Relaxed structures: I-42d ZnSnSb2(110) on P4mm BaTiO3(210)

2 cells of ZnSnSb2(110) on 3 of BaTiO3(210), with [1-10] along [1-20]; the film is strained by +0.0% and −4.0% in the plane and +1.9% along its normal. The learned potential PET-MAD placed the film on the substrate, for up to three pairs of terminations. DFT then relaxed up to 6 Å on each side of the interface, with the rest of the substrate held and the rest of the film rigid, and the same atoms of each slab alone.

The strained slab of I-42d ZnSnSb2(110) alone (40 Sb, 20 Sn and 20 Zn atoms), relaxed in r2SCAN+rVV10:
80
Lattice="0 8.891 0 -12.1137 0 0 0 0 34.56" pbc="T T F"
Sb -10.93 0.605 6.75
Sb -4.917 0.785 6.826
Sb -4.873 5.05 6.751
Sb -10.973 5.23 6.826
Sn -0.156 2.848 7.561
Zn -6.173 2.976 7.626
Sn -6.213 7.294 7.562
Zn -0.115 7.422 7.626
Zn -9.859 0.732 9.189
Zn -3.801 5.177 9.189
Sn -3.609 0.705 9.332
Sb -8.172 2.768 9.267
Sn -9.666 5.151 9.332
Sb -2.115 7.214 9.267
Sb -2.15 3.113 9.494
Sb -8.207 7.559 9.494
Sb -11.209 0.81 11.47
Sb -5.152 5.255 11.47
Sn -6.684 2.91 11.638
Zn -0.611 2.935 11.642
Zn -6.667 7.381 11.642
Sn -0.627 7.355 11.638
Sb -5.124 0.585 11.715
Sb -11.181 5.031 11.715
Sb -2.129 2.802 13.759
Sb -8.186 7.248 13.759
Sn -9.722 0.695 13.879
Zn -3.661 0.697 13.878
Zn -9.718 5.142 13.878
Sn -3.665 5.141 13.879
Sb -8.189 3.036 13.997
Sb -2.132 7.481 13.997
Sb -5.158 0.813 16.026
Sb -11.215 5.258 16.026
Zn -6.687 2.919 16.143
Sn -0.638 2.919 16.142
Sn -6.695 7.364 16.142
Zn -0.63 7.365 16.143
Sb -11.216 0.581 16.262
Sb -5.16 5.027 16.262
Sb -8.186 2.802 18.289
Sb -2.129 7.248 18.289
Zn -9.718 0.697 18.408
Sn -3.665 0.695 18.409
Sn -9.722 5.141 18.409
Zn -3.661 5.142 18.408
Sb -2.132 3.036 18.527
Sb -8.189 7.481 18.527
Sb -11.215 0.813 20.556
Sb -5.158 5.258 20.556
Sn -6.695 2.919 20.672
Zn -0.63 2.919 20.673
Zn -6.687 7.365 20.673
Sn -0.638 7.364 20.672
Sb -5.16 0.581 20.792
Sb -11.216 5.027 20.792
Sb -2.129 2.802 22.818
Sb -8.186 7.248 22.818
Sn -9.722 0.695 22.938
Zn -3.661 0.697 22.938
Zn -9.718 5.142 22.938
Sn -3.665 5.141 22.938
Sb -8.179 3.034 23.082
Sb -2.122 7.479 23.082
Sb -5.201 0.849 25.039
Sb -11.258 5.294 25.039
Sn -0.621 2.916 25.208
Sn -6.678 7.362 25.208
Sb -11.235 0.551 25.294
Sb -5.178 4.997 25.294
Zn -6.811 2.919 25.366
Zn -0.755 7.364 25.366
Zn -9.246 0.773 26.948
Zn -3.189 5.218 26.948
Sn -3.238 0.633 26.988
Sn -9.295 5.079 26.988
Sb -1.928 3.001 27.712
Sb -7.985 7.446 27.712
Sb -7.919 2.844 27.772
Sb -1.862 7.29 27.772

The interface (33 Ba, 99 O, 40 Sb, 20 Sn, 33 Ti and 20 Zn atoms), relaxed in r2SCAN+rVV10:
245
Lattice="0 8.891 0 -12.1137 0 0 0 0 56" pbc="T T F"
O -8.236 2.6 6.977
O -4.198 2.6 6.977
O -0.16 2.6 6.977
Ti -10.056 2.871 7.409
Ti -6.018 2.871 7.409
Ti -1.98 2.871 7.409
O -10.118 7.292 7.421
O -6.081 7.292 7.421
O -2.043 7.292 7.421
Ba -8.084 8.812 8.058
Ba -4.046 8.812 8.058
Ba -0.008 8.812 8.058
O -10.139 4.438 8.156
O -6.101 4.438 8.156
O -2.063 4.438 8.156
O -10.162 1.781 8.811
O -6.124 1.781 8.811
O -2.086 1.781 8.811
Ti -10.031 6.333 8.865
Ti -5.993 6.333 8.865
Ti -1.955 6.333 8.865
O -8.168 6.262 9.091
O -4.13 6.262 9.091
O -0.092 6.262 9.091
Ba -12.109 3.646 9.998
Ba -8.071 3.646 9.998
Ba -4.033 3.646 9.998
O -10.164 8.058 9.968
O -6.126 8.058 9.968
O -2.088 8.058 9.968
O -8.183 0.906 10.762
O -4.145 0.906 10.762
O -0.107 0.906 10.762
Ti -10.019 0.82 10.899
Ti -5.981 0.82 10.899
Ti -1.944 0.82 10.899
O -10.146 5.273 10.912
O -6.108 5.273 10.912
O -2.07 5.273 10.912
O -10.153 2.625 11.684
O -6.115 2.625 11.684
O -2.077 2.625 11.684
Ba -12.102 7.054 11.68
Ba -8.065 7.054 11.68
Ba -4.027 7.054 11.68
O -10.139 0 12.612
O -6.101 0 12.612
O -2.063 0 12.612
Ti -10.026 4.446 12.612
O -8.161 4.446 12.612
Ti -5.989 4.446 12.612
O -4.123 4.446 12.612
Ti -1.951 4.446 12.612
O -0.085 4.446 12.612
Ba -12.101 1.778 13.501
Ba -8.063 1.778 13.501
Ba -4.025 1.778 13.501
O -10.139 6.224 13.501
O -6.101 6.224 13.501
O -2.063 6.224 13.501
O -10.139 3.556 14.39
O -6.101 3.556 14.39
O -2.063 3.556 14.39
Ti -10.026 8.002 14.39
O -8.161 8.002 14.39
Ti -5.989 8.002 14.39
O -4.123 8.002 14.39
Ti -1.951 8.002 14.39
O -0.085 8.002 14.39
O -10.139 0.889 15.28
O -6.101 0.889 15.28
O -2.063 0.889 15.28
Ba -12.101 5.335 15.28
Ba -8.063 5.335 15.28
Ba -4.025 5.335 15.28
Ti -10.026 2.667 16.169
O -8.161 2.667 16.169
Ti -5.989 2.667 16.169
O -4.123 2.667 16.169
Ti -1.951 2.667 16.169
O -0.085 2.667 16.169
O -10.139 7.113 16.169
O -6.101 7.113 16.169
O -2.063 7.113 16.169
Ba -12.101 0 17.058
Ba -8.063 0 17.058
Ba -4.025 0 17.058
O -10.139 4.446 17.058
O -6.101 4.446 17.058
O -2.063 4.446 17.058
O -10.139 1.778 17.947
O -6.101 1.778 17.947
O -2.063 1.778 17.947
Ti -10.026 6.224 17.947
O -8.161 6.224 17.947
Ti -5.989 6.224 17.947
O -4.123 6.224 17.947
Ti -1.951 6.224 17.947
O -0.085 6.224 17.947
Ba -12.101 3.556 18.836
Ba -8.063 3.556 18.836
Ba -4.025 3.556 18.836
O -10.139 8.002 18.836
O -6.101 8.002 18.836
O -2.063 8.002 18.836
Ti -10.026 0.889 19.725
O -8.161 0.889 19.725
Ti -5.989 0.889 19.725
O -4.123 0.889 19.725
Ti -1.951 0.889 19.725
O -0.085 0.889 19.725
O -10.139 5.335 19.725
O -6.101 5.335 19.725
O -2.063 5.335 19.725
O -10.144 2.674 20.593
O -6.096 2.704 20.65
O -2.079 2.704 20.634
Ba -12.097 7.129 20.629
Ba -8.083 7.134 20.613
Ba -4.016 7.139 20.626
O -10.151 0.017 21.449
O -6.098 0.059 21.471
O -2.071 0.06 21.476
O -0.111 4.449 21.531
Ti -10.004 4.478 21.498
O -8.157 4.451 21.539
Ti -5.973 4.469 21.463
Ti -1.925 4.473 21.469
O -4.145 4.447 21.567
Ba -12.091 1.736 22.351
Ba -8.085 1.744 22.358
Ba -4.029 1.746 22.396
O -10.161 6.168 22.377
O -6.109 6.227 22.352
O -2.093 6.206 22.397
O -10.154 3.508 23.241
O -8.135 7.985 23.233
O -4.116 7.991 23.249
Ti -6.022 7.874 23.27
Ti -1.971 7.894 23.331
Ti -10.064 7.971 23.314
O -0.093 7.987 23.269
O -2.043 3.577 23.353
O -6.136 3.65 23.407
O -10.182 0.766 24.204
O -6.102 0.886 24.324
Ba -8.115 5.333 24.323
O -2.115 0.853 24.373
Ba -12.051 5.322 24.452
Ba -3.979 5.315 24.455
Ti -10.042 2.723 24.945
Ti -1.891 2.69 24.935
O -6.106 7.135 24.939
O -10.138 7.154 24.945
O -8.194 2.397 24.974
O -0.035 2.453 25.046
Ti -6.062 2.684 24.958
O -2.042 7.148 24.983
O -4.215 2.636 25.113
O -10.046 4.216 25.848
Ba -8.081 8.752 25.778
Ba -4.106 8.756 25.801
Ba -12.072 8.782 25.892
O -1.942 4.029 26.167
O -6.542 3.852 26.417
Sn -7.867 3.942 27.973
Zn -2.115 4.137 28.104
Sb -9.583 6.332 28.108
Sb -9.653 1.744 28.209
Sb -3.712 6.208 28.263
Sb -3.475 1.875 28.451
Sn -2.226 8.339 29.081
Zn -8.439 8.508 29.136
Sb -0.43 3.949 30.296
Zn -10.851 1.966 30.526
Sb -6.474 4.207 30.533
Sn -10.804 6.14 30.636
Sb -6.345 8.346 30.629
Zn -4.788 6.212 30.67
Sn -4.935 1.883 30.819
Sb -0.118 8.587 30.825
Sb -9.405 1.967 32.748
Zn -7.797 4.039 32.84
Sn -1.729 4.044 32.831
Sb -3.302 6.366 32.795
Zn -1.783 8.488 32.9
Sn -7.902 8.487 32.953
Sb -3.285 1.723 33.068
Sb -9.366 6.103 33.051
Sb -6.347 3.931 35.043
Sb -0.29 8.377 35.043
Sn -10.868 1.824 35.163
Zn -4.815 1.825 35.163
Zn -10.872 6.271 35.163
Sn -4.811 6.269 35.163
Sb -0.287 4.165 35.282
Sb -6.344 8.61 35.282
Sb -3.317 1.942 37.311
Sb -9.374 6.387 37.311
Sn -7.837 4.047 37.426
Zn -1.789 4.048 37.428
Zn -7.846 8.494 37.428
Sn -1.78 8.493 37.426
Sb -9.373 1.71 37.546
Sb -3.316 6.155 37.546
Sb -0.29 3.931 39.573
Sb -6.347 8.377 39.573
Zn -10.872 1.825 39.692
Sn -4.811 1.824 39.693
Sn -10.868 6.269 39.693
Zn -4.815 6.271 39.692
Sb -6.344 4.165 39.811
Sb -0.287 8.61 39.811
Sb -9.374 1.942 41.84
Sb -3.317 6.387 41.84
Zn -7.846 4.048 41.958
Sn -1.78 4.047 41.956
Sn -7.837 8.493 41.956
Zn -1.789 8.494 41.958
Sb -3.316 1.71 42.076
Sb -9.373 6.155 42.076
Sb -6.347 3.931 44.103
Sb -0.29 8.377 44.103
Sn -10.868 1.824 44.223
Zn -4.815 1.825 44.222
Zn -10.872 6.271 44.222
Sn -4.811 6.269 44.223
Sb -0.297 4.163 44.367
Sb -6.354 8.608 44.367
Sb -3.275 1.978 46.324
Sb -9.332 6.423 46.324
Sn -7.855 4.045 46.493
Sn -1.798 8.491 46.493
Sb -9.355 1.68 46.579
Sb -3.298 6.125 46.579
Zn -1.664 4.048 46.651
Zn -7.721 8.493 46.651
Zn -11.344 1.902 48.233
Zn -5.287 6.347 48.233
Sn -5.237 1.762 48.273
Sn -11.294 6.207 48.273
Sb -6.548 4.129 48.997
Sb -0.491 8.575 48.997
Sb -0.557 3.973 49.056
Sb -6.614 8.418 49.056
